Relaxed structures from a DFT study of interstitial H in amorphous In-Ga-Zn oxide (In:Ga:Zn = 2:1:3)

They can include metastable forms and reference structures, such as a clean host or a free molecule. Learned potentials proposed many of the starting structures, and made any amorphous part.

A periodic cell (Ga12HIn24O90Zn36, charge +1), relaxed in r2SCAN:
163
Lattice="12.5601 0 0 0 12.5601 0 0 0 12.5601" pbc="T T T"
O 3.15 0.549 0.08
O -0.001 1.355 0.23
O 0.948 11.023 0.307
O 5.577 2.239 0.387
In 8.627 2.656 0.352
Zn 2.913 8.239 0.352
In 9.21 9.729 0.403
O 8.859 4.903 0.514
Zn 10.773 5.109 0.453
Ga 6.061 0.485 0.639
O 7.803 0.742 1.021
In 3.503 2.532 1.017
Zn 12.334 7.87 1.087
O 10.262 11.644 1.063
O 7.117 9.925 1.154
In 3.076 11.252 1.32
O 10.274 1.745 1.359
O 1.413 3.259 1.424
O 6.701 6.522 1.422
O 3.71 4.902 1.496
O 11.94 6.026 1.589
In 1.61 5.407 1.749
O 1.701 7.564 1.71
Zn 12.162 11.216 1.742
O 5.216 11.91 1.811
Ga 9.133 0.241 2.183
Ga 7.793 5.195 2.213
Zn 7.427 8.162 2.206
In 12.401 2.08 2.269
O 7.947 3.32 2.344
O 9.332 8.786 2.26
Zn 5.028 5.945 2.409
O 12.31 9.369 2.48
O 3.414 9.619 2.781
Ga 6.424 10.826 2.817
O 2.542 12.46 2.89
O 12.26 0.099 3.006
O 4.384 2.286 2.951
O 9.023 6.104 3.201
Zn 6.179 3.054 3.284
Zn 10.957 5.688 3.251
O 8.055 11.593 3.3
O 11.394 3.715 3.371
Ga 10.742 8.885 3.407
Zn 4.284 0.379 3.478
In 1.602 8.947 3.463
Zn 9.491 3.067 3.686
O 6.294 4.987 3.677
O 6.522 9.163 3.722
O 9.415 1.097 3.849
Zn 2.97 3.252 3.931
O 1.772 4.879 3.867
O 4.297 6.849 4.026
O 1.28 2.157 4.112
Zn 4.603 8.816 4.117
O 11.209 7.342 4.257
Zn 10.797 12.405 4.273
O 5.565 11.884 4.406
O 10.552 10.42 4.452
In 1.285 0.064 4.57
Zn 8.632 10.176 4.643
O 7.008 2.401 4.913
Zn 2.606 6.265 4.853
O 1.068 10.482 4.939
In 7.39 0.321 5.092
In 0.262 3.732 5.055
In 8.611 6.353 5.2
O 9.307 4.266 5.31
O 1.698 7.889 5.296
O 4.12 3.591 5.527
In 5.265 5.548 5.495
O 8.746 8.465 5.655
Zn 12.387 7.445 5.768
H 1.565 10.289 5.779
O 11.941 12.436 5.834
O 2.903 0.211 5.979
Zn 11.822 10.521 6.039
O 4.684 9.277 6.071
O 7.616 10.993 6.14
O 12.374 5.551 6.214
Zn 4.748 11.801 6.215
Zn 8.382 2.812 6.264
O 6.806 6.7 6.309
Zn 5.673 2.736 6.366
In 6.757 8.934 6.374
Zn 3.036 2.168 6.53
O 11.552 2.755 6.453
O 8.833 0.933 6.604
O 5.836 0.906 6.751
Zn 10.72 1.052 6.76
O 1.533 3.441 6.84
O 3.477 6.222 6.766
O 11.644 8.842 6.938
In 10.614 4.518 7.096
O 9.437 6.259 7.222
In 3.096 8.361 7.225
Zn 9.84 8.198 7.302
O 5.907 4.417 7.517
O 1.86 10.074 7.508
In 1.327 5.345 7.74
Zn 8.336 11.849 7.729
O 8.742 3.595 8.036
In 2.476 12.054 8.124
Zn 4.246 4.951 8.212
O 4.642 11.602 8.238
O 2.895 1.6 8.338
In 0.386 2.309 8.305
In 7.722 5.483 8.297
O 0.479 0.157 8.358
Zn 0.415 9.049 8.384
O 7.161 9.431 8.367
O 10.176 11.388 8.405
O 1.397 7.312 8.518
Zn 5.734 0.72 8.648
O 10.826 1.563 8.816
O 12.04 4.368 8.761
Zn 5.435 10.058 9.003
O 7.628 0.387 9.2
O 9.507 8.438 9.235
O 3.935 8.727 9.155
O 2.728 4.787 9.273
Ga 11.488 12.443 9.258
In 8.894 2.09 9.533
O 6.795 6.777 9.693
Ga 10.144 10.102 9.692
Zn 3.065 2.768 9.838
O 11.971 9.805 9.83
Ga 7.692 8.515 9.981
O 5.014 1.854 10.089
O 9.236 5.465 10.083
Ga 11.027 4.972 10.199
O 1.092 2.107 10.328
Zn 5.006 7.515 10.334
O 2.672 11.718 10.288
O 11.867 6.562 10.631
In 1.5 6.763 10.595
Zn 3.019 9.798 10.558
O 6.093 9.162 10.739
Zn 10.316 7.564 10.936
Zn 4.248 0.209 10.974
O 7.706 3.056 11.037
O 8.918 10.523 11.015
Zn 7.941 12.216 11
O 11.791 12.057 11.051
Ga 5.855 3.023 11.26
O 1.495 8.759 11.348
O 9.408 1.046 11.365
In 1.286 0.258 11.519
O 5.728 4.849 11.451
O 3.575 6.994 11.495
In 7.636 5.82 11.579
Ga 0.048 9.931 11.576
O 6.022 12.052 11.62
O 3.186 3.344 11.688
O 11.279 3.856 11.665
O 8.525 7.838 11.687
In 0.815 3.41 11.901
Zn 3.838 5.165 12.06
O 1.392 5.409 12.156
Ga 10.866 0.58 12.409
O 11.233 8.925 12.387
O 3.836 9.902 12.44
Zn 5.791 10.116 12.35

A periodic cell (Ga12HIn24O90Zn36, charge +1), relaxed in HSE06:
163
Lattice="12.5601 0 0 0 12.5601 0 0 0 12.5601" pbc="T T T"
O 3.138 0.551 0.101
O 0.006 1.366 0.213
O 0.945 11.033 0.297
O 5.572 2.235 0.421
In 8.645 2.67 0.362
Zn 10.791 5.108 0.436
Zn 2.914 8.238 0.361
In 9.213 9.753 0.408
O 8.871 4.92 0.509
Ga 6.077 0.487 0.65
O 7.811 0.771 1.034
In 3.5 2.542 1.019
Zn 12.332 7.869 1.09
O 7.131 9.944 1.149
O 10.268 11.666 1.064
O 10.29 1.763 1.337
In 3.086 11.249 1.325
O 1.403 3.258 1.424
O 3.693 4.903 1.492
O 6.704 6.531 1.453
O 11.942 6.022 1.59
In 1.605 5.401 1.749
O 1.694 7.552 1.711
Zn 12.168 11.222 1.737
O 5.227 11.913 1.817
Ga 9.14 0.256 2.179
Ga 7.804 5.21 2.208
Zn 7.426 8.183 2.197
O 9.343 8.784 2.24
In 12.401 2.087 2.263
O 7.964 3.342 2.333
Zn 5.028 5.929 2.403
O 12.311 9.371 2.482
O 3.393 9.601 2.769
Ga 6.434 10.838 2.821
O 4.371 2.295 2.95
O 2.549 12.424 2.905
O 12.282 0.113 2.994
O 9.031 6.091 3.219
Zn 6.193 3.048 3.264
Zn 10.967 5.685 3.254
O 8.055 11.613 3.312
O 11.411 3.707 3.388
Ga 10.74 8.879 3.4
Zn 4.287 0.387 3.461
In 1.593 8.945 3.456
Zn 9.499 3.071 3.687
O 6.281 4.968 3.673
O 6.507 9.178 3.707
O 9.457 1.1 3.826
Zn 2.966 3.258 3.943
O 1.754 4.873 3.872
O 4.29 6.827 4.021
O 1.282 2.153 4.133
Zn 4.595 8.798 4.107
O 11.217 7.345 4.251
Zn 10.82 12.395 4.257
O 10.551 10.412 4.441
O 5.561 11.898 4.411
In 1.291 0.061 4.567
Zn 8.637 10.193 4.668
Zn 2.596 6.267 4.848
O 7.019 2.382 4.89
O 1.077 10.48 4.937
In 7.379 0.312 5.098
In 0.266 3.71 5.075
In 8.597 6.351 5.198
O 9.299 4.271 5.318
O 1.687 7.893 5.276
In 5.264 5.55 5.472
O 4.086 3.599 5.559
O 8.735 8.46 5.647
Zn 12.39 7.427 5.765
H 1.573 10.287 5.77
O 11.947 12.424 5.827
O 2.875 0.207 5.989
Zn 11.834 10.5 6.013
O 4.681 9.2 6.066
O 12.401 5.53 6.228
O 7.611 10.99 6.154
Zn 4.741 11.864 6.218
Zn 5.662 2.733 6.313
Zn 8.385 2.803 6.261
O 6.797 6.699 6.263
In 6.747 8.919 6.353
O 11.521 2.773 6.459
O 8.848 0.924 6.563
Zn 2.998 2.148 6.577
O 5.868 0.92 6.75
Zn 10.731 1.044 6.744
O 3.444 6.225 6.763
O 1.496 3.384 6.917
O 11.641 8.828 6.935
In 10.6 4.537 7.082
O 9.414 6.256 7.218
In 3.095 8.362 7.232
Zn 9.828 8.2 7.299
O 5.932 4.424 7.472
O 1.858 10.065 7.527
Zn 8.334 11.898 7.723
In 1.343 5.328 7.758
O 8.739 3.583 8.04
Zn 4.254 4.931 8.149
In 2.486 12.057 8.137
O 4.646 11.577 8.215
In 0.268 2.354 8.347
In 7.716 5.462 8.286
O 7.136 9.352 8.345
O 0.502 0.216 8.356
O 3.16 1.524 8.361
Zn 0.406 9.033 8.386
O 10.176 11.402 8.415
Zn 5.646 0.759 8.641
O 1.375 7.279 8.556
O 10.806 1.55 8.82
O 12 4.396 8.758
Zn 5.435 10.03 8.969
O 7.605 0.417 9.192
O 2.763 4.739 9.238
O 9.498 8.458 9.236
O 3.919 8.725 9.159
Ga 11.51 12.437 9.245
In 8.876 2.093 9.541
O 6.783 6.736 9.683
Ga 10.13 10.118 9.698
Zn 3.078 2.757 9.822
O 11.96 9.819 9.831
Ga 7.672 8.466 9.96
O 9.223 5.45 10.069
O 5.055 1.861 10.161
Ga 11.01 4.986 10.207
O 1.113 2.123 10.301
Zn 4.99 7.519 10.338
O 2.674 11.73 10.299
In 1.468 6.784 10.627
Zn 3.014 9.804 10.571
O 11.841 6.562 10.684
O 6.096 9.15 10.727
Zn 10.309 7.602 10.94
Zn 4.25 0.229 11.007
O 8.941 10.55 11.039
O 11.81 12.077 11.039
Zn 7.935 12.227 10.979
O 7.726 3.069 11.066
Ga 5.88 3.031 11.309
O 9.409 1.055 11.36
O 1.481 8.77 11.355
In 1.294 0.267 11.523
O 5.748 4.849 11.5
O 3.555 6.991 11.494
O 11.305 3.859 11.65
In 7.655 5.802 11.562
Ga 0.039 9.947 11.574
O 6.029 12.054 11.64
O 3.165 3.333 11.698
O 8.505 7.827 11.665
In 0.833 3.407 11.895
Zn 3.829 5.159 12.054
O 1.388 5.403 12.15
Zn 5.803 10.116 12.335
Ga 10.87 0.595 12.394
O 11.23 8.943 12.39
O 3.84 9.903 12.452

A periodic cell (Ga12In24O90Zn36), relaxed in r2SCAN:
162
Lattice="12.5601 0 0 0 12.5601 0 0 0 12.5601" pbc="T T T"
O 3.15 0.569 0.068
O 0.008 1.394 0.19
O 0.932 11.046 0.309
O 5.594 2.254 0.439
In 8.646 2.667 0.365
Zn 10.786 5.117 0.444
Zn 2.914 8.279 0.379
In 9.197 9.744 0.417
O 8.869 4.922 0.519
Ga 6.085 0.496 0.66
In 3.499 2.529 1.033
O 7.818 0.767 1.069
Zn 12.322 7.856 1.068
O 10.264 11.656 1.06
O 7.104 9.926 1.161
In 3.085 11.27 1.298
O 10.294 1.756 1.357
O 1.411 3.271 1.436
O 6.7 6.531 1.428
O 3.703 4.908 1.502
O 11.943 6.015 1.601
O 1.692 7.57 1.714
In 1.611 5.418 1.766
Zn 12.162 11.195 1.778
O 5.234 11.914 1.816
Ga 9.163 0.242 2.205
Ga 7.797 5.207 2.215
Zn 7.421 8.169 2.223
In 12.409 2.089 2.265
O 9.318 8.775 2.258
O 7.972 3.335 2.354
Zn 5.024 5.951 2.402
O 12.257 9.323 2.419
O 3.424 9.595 2.693
Ga 6.437 10.825 2.833
O 2.58 12.543 2.825
O 12.254 0.129 2.97
O 4.396 2.309 2.966
O 9.028 6.111 3.198
Zn 6.194 3.062 3.267
Zn 10.961 5.678 3.264
O 8.072 11.59 3.318
O 11.401 3.712 3.394
Ga 10.731 8.874 3.41
Zn 4.313 0.394 3.466
In 1.586 9.019 3.466
Zn 9.501 3.059 3.708
O 6.288 4.991 3.666
O 6.495 9.158 3.732
O 9.463 1.085 3.869
O 1.77 4.871 3.886
Zn 2.97 3.243 3.953
O 4.288 6.852 4.022
O 1.292 2.143 4.135
Zn 4.565 8.827 4.085
O 11.166 7.327 4.291
Zn 10.86 12.369 4.297
O 5.577 11.889 4.4
In 1.332 0.012 4.533
O 10.595 10.404 4.46
Zn 8.704 10.243 4.718
O 1.035 10.538 4.708
Zn 2.591 6.284 4.846
O 7.025 2.418 4.901
In 7.396 0.337 5.095
In 0.27 3.699 5.08
In 8.623 6.391 5.191
O 9.303 4.293 5.314
O 1.695 7.905 5.309
In 5.257 5.555 5.485
O 4.102 3.606 5.554
O 8.734 8.496 5.654
Zn 12.392 7.438 5.77
O 11.98 12.428 5.867
O 2.918 0.219 5.976
O 4.649 9.303 6.036
Zn 12.129 10.457 5.952
O 12.414 5.533 6.216
O 7.612 11.017 6.162
Zn 4.741 11.789 6.2
Zn 5.659 2.728 6.337
Zn 8.38 2.838 6.275
O 6.799 6.718 6.277
In 6.727 8.95 6.324
O 11.51 2.77 6.466
O 8.832 0.963 6.611
Zn 3.021 2.141 6.566
O 5.862 0.903 6.728
Zn 10.723 1.021 6.731
O 3.444 6.234 6.772
O 1.518 3.377 6.919
O 11.662 8.841 6.935
In 10.611 4.564 7.084
O 9.436 6.299 7.219
In 3.026 8.434 7.18
Zn 9.844 8.256 7.287
O 5.931 4.428 7.487
In 1.389 5.342 7.733
O 1.819 10.073 7.726
Zn 8.292 11.912 7.747
O 8.746 3.621 8.044
In 2.477 12.058 8.112
Zn 4.279 4.961 8.198
O 4.648 11.57 8.205
In 0.249 2.367 8.343
In 7.722 5.506 8.284
O 7.127 9.375 8.336
O 0.504 0.232 8.396
O 3.22 1.527 8.356
Zn 0.36 9.012 8.44
O 10.125 11.426 8.441
Zn 5.587 0.779 8.619
O 1.347 7.277 8.558
O 10.795 1.561 8.83
O 12.007 4.413 8.767
Zn 5.416 10.03 8.977
O 3.921 8.694 9.128
O 7.561 0.437 9.201
O 9.486 8.457 9.231
Ga 11.491 12.434 9.241
O 2.779 4.76 9.266
In 8.861 2.105 9.536
O 6.767 6.758 9.692
Ga 10.096 10.126 9.708
Zn 3.094 2.759 9.824
O 11.919 9.832 9.85
Ga 7.661 8.494 9.96
O 9.222 5.494 10.08
O 5.061 1.87 10.17
Ga 11.003 4.995 10.213
O 1.135 2.149 10.284
Zn 4.974 7.514 10.329
O 2.689 11.743 10.289
Zn 2.986 9.802 10.498
In 1.475 6.786 10.625
O 11.838 6.567 10.713
O 6.076 9.162 10.726
Zn 10.292 7.597 10.942
Zn 4.263 0.217 10.988
O 8.889 10.548 11.039
O 11.793 12.084 11.045
Zn 7.916 12.236 10.976
O 7.722 3.109 11.064
Ga 5.872 3.049 11.317
O 1.471 8.786 11.346
O 9.389 1.06 11.375
In 1.293 0.273 11.497
O 5.72 4.868 11.503
O 3.555 7.011 11.515
In 7.63 5.825 11.586
Ga 0.022 9.956 11.589
O 6.031 12.059 11.647
O 3.178 3.341 11.702
O 11.28 3.854 11.656
O 8.491 7.848 11.676
In 0.828 3.411 11.899
Zn 3.807 5.172 12.062
O 1.395 5.409 12.162
Zn 5.785 10.116 12.344
Ga 10.868 0.593 12.403
O 11.203 8.932 12.374
O 3.826 9.927 12.397

A periodic cell (Ga12In24O90Zn36), relaxed in HSE06:
162
Lattice="12.5601 0 0 0 12.5601 0 0 0 12.5601" pbc="T T T"
O 3.14 0.568 0.086
O 0.011 1.394 0.196
O 0.931 11.049 0.304
O 5.58 2.241 0.439
In 8.656 2.678 0.367
Zn 10.797 5.125 0.42
Zn 2.913 8.275 0.385
In 9.209 9.773 0.43
O 8.873 4.933 0.506
Ga 6.095 0.494 0.659
In 3.497 2.536 1.028
O 7.822 0.788 1.068
Zn 12.324 7.856 1.082
O 10.267 11.676 1.07
O 7.12 9.949 1.153
O 10.299 1.777 1.341
In 3.096 11.264 1.306
O 1.409 3.269 1.435
O 3.692 4.914 1.497
O 6.702 6.54 1.457
O 11.943 6.011 1.597
O 1.691 7.56 1.721
In 1.61 5.415 1.762
Zn 12.173 11.206 1.779
O 5.244 11.919 1.818
Ga 9.163 0.264 2.201
Ga 7.809 5.22 2.207
Zn 7.418 8.191 2.21
O 9.324 8.78 2.247
In 12.413 2.097 2.268
O 7.981 3.354 2.339
Zn 5.027 5.938 2.403
O 12.261 9.33 2.421
O 3.407 9.584 2.695
Ga 6.445 10.841 2.832
O 2.586 12.508 2.84
O 12.271 0.145 2.965
O 4.388 2.321 2.954
O 9.036 6.095 3.216
Zn 6.207 3.06 3.259
Zn 10.974 5.682 3.264
O 8.066 11.617 3.328
Zn 4.316 0.406 3.449
O 11.422 3.708 3.403
Ga 10.733 8.878 3.404
In 1.579 9.026 3.469
Zn 9.514 3.065 3.696
O 6.281 4.978 3.668
O 6.487 9.179 3.714
O 9.495 1.093 3.847
O 1.759 4.875 3.882
Zn 2.969 3.255 3.954
O 4.286 6.837 4.02
Zn 4.566 8.815 4.081
O 1.3 2.142 4.154
O 11.185 7.338 4.277
Zn 10.873 12.368 4.284
O 10.579 10.403 4.448
O 5.572 11.909 4.408
In 1.334 0.009 4.534
Zn 8.694 10.242 4.726
O 1.021 10.544 4.695
Zn 2.584 6.289 4.844
O 7.032 2.395 4.888
In 7.385 0.325 5.103
In 0.276 3.693 5.09
In 8.614 6.378 5.194
O 9.307 4.289 5.318
O 1.694 7.914 5.299
In 5.258 5.561 5.466
O 4.088 3.612 5.569
O 8.727 8.482 5.65
Zn 12.396 7.431 5.766
Zn 12.115 10.453 5.935
O 11.978 12.425 5.858
O 2.894 0.218 5.992
O 4.659 9.24 6.038
O 12.422 5.526 6.226
O 6.795 6.715 6.235
O 7.607 11.009 6.17
Zn 4.731 11.859 6.209
Zn 5.665 2.74 6.307
Zn 8.399 2.818 6.263
In 6.727 8.932 6.318
O 11.511 2.782 6.473
O 8.852 0.943 6.572
Zn 2.993 2.139 6.587
O 5.875 0.926 6.74
Zn 10.743 1.027 6.734
O 3.425 6.245 6.769
O 1.498 3.374 6.943
O 11.661 8.835 6.933
In 10.609 4.563 7.079
O 9.421 6.282 7.216
In 3.034 8.437 7.18
Zn 9.841 8.244 7.285
O 5.947 4.439 7.458
O 1.832 10.063 7.744
Zn 8.315 11.935 7.736
In 1.38 5.337 7.753
O 8.742 3.599 8.04
Zn 4.275 4.962 8.142
In 2.47 12.057 8.128
O 4.643 11.57 8.205
In 7.724 5.477 8.278
O 7.106 9.323 8.323
O 0.501 0.248 8.392
O 3.235 1.509 8.367
In 0.235 2.376 8.362
Zn 0.358 9.007 8.44
O 10.132 11.435 8.463
Zn 5.58 0.784 8.626
O 1.322 7.25 8.6
O 10.793 1.566 8.833
O 11.989 4.42 8.765
Zn 5.412 10.013 8.948
O 3.91 8.697 9.13
O 7.575 0.449 9.197
O 2.796 4.73 9.234
O 9.477 8.472 9.231
Ga 11.497 12.447 9.25
In 8.864 2.108 9.544
O 6.761 6.725 9.675
Ga 10.093 10.133 9.719
Zn 3.088 2.762 9.821
Ga 7.647 8.454 9.942
O 11.911 9.82 9.864
O 9.208 5.452 10.06
O 5.061 1.873 10.183
Ga 10.993 4.991 10.212
O 1.129 2.149 10.293
Zn 4.963 7.521 10.331
O 2.679 11.749 10.301
Zn 2.976 9.804 10.511
In 1.445 6.795 10.655
O 6.081 9.15 10.716
O 11.807 6.553 10.761
Zn 10.29 7.628 10.949
Zn 4.256 0.229 11.008
O 11.805 12.094 11.045
Zn 7.926 12.242 10.97
O 7.725 3.088 11.078
O 8.914 10.562 11.064
Ga 5.878 3.043 11.329
O 9.402 1.067 11.371
O 1.46 8.786 11.36
In 1.293 0.274 11.514
O 5.742 4.86 11.52
O 3.54 7.006 11.512
O 11.293 3.852 11.646
In 7.646 5.806 11.56
Ga 0.016 9.961 11.596
O 6.036 12.065 11.649
O 3.17 3.339 11.709
O 8.475 7.824 11.651
In 0.829 3.407 11.903
Zn 3.816 5.169 12.059
O 1.385 5.4 12.158
Zn 5.797 10.119 12.326
Ga 10.872 0.605 12.403
O 11.198 8.944 12.385
O 3.831 9.927 12.412

A periodic cell (Ga12HIn24O90Zn36, charge +1), relaxed in r2SCAN:
163
Lattice="12.5601 0 0 0 12.5601 0 0 0 12.5601" pbc="T T T"
O 3.146 0.565 0.086
O 0.004 1.391 0.205
O 0.946 11.042 0.3
O 5.588 2.26 0.428
In 8.645 2.67 0.363
Zn 2.909 8.252 0.4
In 9.209 9.739 0.398
O 8.869 4.921 0.523
Zn 10.781 5.117 0.465
Ga 6.071 0.5 0.659
O 7.813 0.758 1.03
In 3.504 2.55 1.027
Zn 12.357 7.888 1.098
O 10.262 11.655 1.051
O 7.112 9.93 1.16
In 3.074 11.262 1.328
O 10.288 1.75 1.36
O 1.415 3.271 1.437
O 6.702 6.528 1.425
O 3.707 4.912 1.505
O 11.942 6.04 1.597
Zn 12.157 11.217 1.746
In 1.606 5.427 1.763
O 1.704 7.582 1.754
O 5.217 11.921 1.819
Ga 9.141 0.243 2.185
Ga 7.799 5.205 2.216
Zn 7.425 8.17 2.206
O 9.33 8.77 2.236
In 12.412 2.083 2.273
O 7.957 3.332 2.347
Zn 5.033 5.948 2.412
O 12.298 9.373 2.467
O 3.409 9.621 2.774
Ga 6.42 10.829 2.822
O 2.545 12.479 2.89
O 12.254 0.11 2.991
O 4.383 2.296 2.959
O 9.028 6.111 3.205
Zn 6.182 3.062 3.274
Zn 10.962 5.69 3.259
O 8.05 11.599 3.299
O 11.393 3.716 3.384
Ga 10.733 8.882 3.389
Zn 4.288 0.389 3.474
In 1.583 9.063 3.553
Zn 9.488 3.072 3.699
O 6.3 4.994 3.678
O 6.511 9.165 3.727
O 9.41 1.101 3.854
Zn 2.955 3.236 3.936
O 1.758 4.862 3.877
O 4.298 6.839 4.034
O 1.278 2.132 4.144
Zn 4.588 8.809 4.106
O 11.2 7.349 4.262
Zn 10.807 12.415 4.271
O 10.535 10.425 4.418
O 5.562 11.893 4.411
In 1.287 0.006 4.585
Zn 8.632 10.197 4.658
Zn 2.594 6.271 4.817
O 7.002 2.415 4.908
O 1.061 10.505 4.981
In 7.397 0.335 5.087
In 0.256 3.708 5.07
In 8.594 6.365 5.196
O 9.29 4.282 5.316
O 1.718 7.882 5.345
O 4.106 3.594 5.528
In 5.259 5.534 5.497
O 8.73 8.476 5.649
Zn 12.394 7.439 5.755
Zn 11.876 10.489 5.931
O 11.911 12.441 5.851
O 2.9 0.23 6.014
O 4.669 9.227 6.07
O 7.612 11.006 6.148
O 12.391 5.545 6.215
Zn 4.755 11.844 6.212
Zn 8.357 2.838 6.279
O 6.795 6.695 6.316
Zn 5.651 2.725 6.353
In 6.744 8.939 6.36
Zn 3.015 2.181 6.538
O 11.512 2.775 6.464
H 1.608 10.26 6.498
O 8.811 0.963 6.617
Zn 10.694 1.051 6.746
O 5.87 0.907 6.753
O 3.46 6.17 6.772
O 1.509 3.399 6.901
O 11.638 8.839 6.921
In 10.598 4.555 7.087
O 9.424 6.285 7.221
In 3.115 8.293 7.212
Zn 9.824 8.226 7.293
O 5.905 4.408 7.521
O 1.853 10.091 7.472
In 1.351 5.347 7.728
Zn 8.311 11.884 7.738
O 8.741 3.62 8.052
Zn 4.254 4.926 8.234
O 4.644 11.597 8.218
In 2.532 12.162 8.154
O 3.19 1.624 8.35
In 0.268 2.365 8.336
In 7.708 5.504 8.293
O 0.528 0.216 8.364
Zn 0.338 8.959 8.398
O 7.149 9.415 8.359
O 10.163 11.414 8.409
O 1.419 7.33 8.505
Zn 5.671 0.781 8.648
O 10.818 1.553 8.824
O 12.019 4.405 8.757
Zn 5.431 10.06 8.988
O 3.905 8.747 9.143
O 7.598 0.413 9.208
O 9.51 8.463 9.233
Ga 11.519 12.427 9.23
O 2.726 4.822 9.293
In 8.88 2.1 9.536
O 6.782 6.784 9.699
Ga 10.136 10.127 9.693
Zn 3.084 2.787 9.848
O 11.985 9.866 9.805
Ga 7.685 8.521 9.977
O 9.245 5.519 10.092
O 5.064 1.861 10.168
Ga 11.03 5.016 10.203
O 1.129 2.139 10.296
Zn 4.994 7.535 10.337
O 2.688 11.735 10.287
O 11.886 6.612 10.58
In 1.52 6.773 10.602
Zn 3.029 9.81 10.586
O 6.08 9.178 10.729
Zn 10.312 7.578 10.934
Zn 4.265 0.23 11.008
O 8.914 10.544 11.018
O 11.802 12.084 11.039
Zn 7.932 12.235 10.999
O 7.732 3.108 11.055
Ga 5.886 3.049 11.305
O 1.494 8.775 11.341
O 9.402 1.066 11.369
In 1.292 0.276 11.517
O 5.731 4.87 11.482
O 3.574 7.018 11.512
In 7.642 5.833 11.587
Ga 0.049 9.946 11.57
O 6.028 12.056 11.646
O 3.176 3.364 11.7
O 11.297 3.891 11.656
O 8.516 7.859 11.682
In 0.829 3.423 11.902
Zn 3.839 5.184 12.075
O 1.383 5.429 12.167
Ga 10.87 0.595 12.399
O 11.238 8.933 12.37
Zn 5.792 10.123 12.353
O 3.835 9.909 12.45

A periodic cell (Ga12HIn24O90Zn36, charge +1), relaxed in HSE06:
163
Lattice="12.5601 0 0 0 12.5601 0 0 0 12.5601" pbc="T T T"
O 3.135 0.563 0.103
O 0.005 1.391 0.212
O 0.944 11.044 0.293
O 5.577 2.245 0.428
In 8.646 2.675 0.368
Zn 2.907 8.249 0.402
In 9.217 9.755 0.406
O 8.868 4.928 0.512
Zn 10.785 5.109 0.457
Ga 6.08 0.496 0.658
O 7.815 0.775 1.034
In 3.504 2.553 1.022
Zn 12.359 7.883 1.111
O 10.264 11.672 1.06
O 7.128 9.949 1.151
O 10.29 1.77 1.344
In 3.083 11.257 1.336
O 1.414 3.269 1.434
O 3.698 4.918 1.502
O 6.702 6.538 1.461
O 11.941 6.031 1.593
Zn 12.165 11.225 1.746
In 1.607 5.423 1.755
O 1.701 7.569 1.754
O 5.227 11.922 1.822
Ga 9.142 0.259 2.182
Ga 7.809 5.218 2.209
Zn 7.42 8.193 2.198
O 9.337 8.772 2.225
In 12.418 2.089 2.276
O 7.962 3.349 2.336
Zn 5.035 5.936 2.417
O 12.303 9.379 2.47
O 3.388 9.609 2.773
Ga 6.429 10.842 2.824
O 4.375 2.307 2.947
O 2.553 12.448 2.904
O 12.273 0.125 2.986
O 9.038 6.092 3.222
Zn 6.194 3.062 3.271
Zn 10.977 5.694 3.263
O 8.047 11.619 3.312
O 11.412 3.709 3.393
Ga 10.735 8.886 3.383
Zn 4.292 0.4 3.457
In 1.575 9.07 3.558
Zn 9.5 3.075 3.69
O 6.293 4.982 3.687
O 6.495 9.184 3.711
O 9.442 1.105 3.832
Zn 2.953 3.248 3.935
O 1.744 4.865 3.872
O 4.294 6.825 4.034
Zn 4.582 8.799 4.102
O 1.285 2.131 4.16
O 11.219 7.36 4.248
Zn 10.825 12.412 4.261
O 10.53 10.421 4.412
O 5.558 11.915 4.42
In 1.292 0.004 4.586
Zn 8.635 10.206 4.679
Zn 2.585 6.274 4.813
O 7.01 2.393 4.897
O 1.065 10.51 4.977
In 7.387 0.324 5.094
In 0.26 3.699 5.08
In 8.584 6.35 5.195
O 9.293 4.277 5.32
O 1.712 7.887 5.335
O 4.093 3.597 5.541
In 5.255 5.542 5.484
O 8.719 8.462 5.641
Zn 12.395 7.43 5.754
O 11.917 12.438 5.844
Zn 11.883 10.481 5.916
O 2.879 0.233 6.031
O 4.675 9.164 6.074
O 12.396 5.535 6.223
O 7.606 11 6.16
Zn 4.742 11.908 6.221
Zn 5.656 2.735 6.326
Zn 8.374 2.819 6.269
O 6.795 6.684 6.285
In 6.741 8.921 6.349
O 11.51 2.786 6.47
H 1.612 10.257 6.512
O 8.833 0.944 6.577
Zn 2.99 2.184 6.556
Zn 10.716 1.054 6.748
O 5.885 0.927 6.766
O 3.449 6.178 6.766
O 1.488 3.396 6.926
O 11.635 8.833 6.921
In 10.594 4.552 7.083
O 9.412 6.27 7.215
In 3.112 8.287 7.216
Zn 9.818 8.216 7.288
O 5.916 4.415 7.497
O 1.854 10.084 7.476
In 1.337 5.34 7.747
Zn 8.33 11.912 7.728
O 8.735 3.604 8.049
Zn 4.245 4.923 8.184
O 4.635 11.601 8.221
In 2.528 12.174 8.169
In 7.704 5.482 8.275
O 7.123 9.357 8.342
O 0.526 0.236 8.367
O 3.211 1.615 8.358
In 0.252 2.376 8.356
Zn 0.33 8.953 8.402
O 10.168 11.426 8.431
O 1.409 7.312 8.528
Zn 5.665 0.789 8.657
O 10.815 1.56 8.829
O 12.005 4.411 8.753
Zn 5.423 10.043 8.957
O 3.89 8.751 9.144
O 7.609 0.431 9.205
O 9.499 8.481 9.23
Ga 11.523 12.442 9.241
O 2.735 4.798 9.267
In 8.883 2.108 9.545
O 6.777 6.749 9.682
Ga 10.13 10.136 9.703
Zn 3.076 2.795 9.846
O 11.974 9.856 9.819
Ga 7.67 8.479 9.957
O 9.239 5.485 10.074
O 5.065 1.866 10.183
Ga 11.027 5.019 10.202
O 1.124 2.143 10.305
Zn 4.983 7.543 10.337
O 2.677 11.746 10.296
O 11.872 6.61 10.595
In 1.502 6.783 10.621
Zn 3.021 9.819 10.598
O 6.085 9.166 10.719
Zn 10.316 7.607 10.932
Zn 4.258 0.243 11.026
O 8.94 10.56 11.044
O 11.812 12.097 11.04
Zn 7.941 12.241 10.991
O 7.735 3.093 11.07
Ga 5.89 3.044 11.318
O 1.487 8.776 11.347
O 9.41 1.074 11.366
In 1.29 0.279 11.532
O 5.754 4.863 11.501
O 3.561 7.012 11.506
O 11.314 3.897 11.646
In 7.664 5.809 11.554
Ga 0.045 9.947 11.577
O 6.032 12.061 11.649
O 3.173 3.363 11.708
O 8.506 7.838 11.656
In 0.834 3.423 11.906
Zn 3.85 5.183 12.075
O 1.376 5.423 12.16
Zn 5.804 10.124 12.337
Ga 10.871 0.607 12.4
O 11.235 8.938 12.379
O 3.838 9.911 12.462
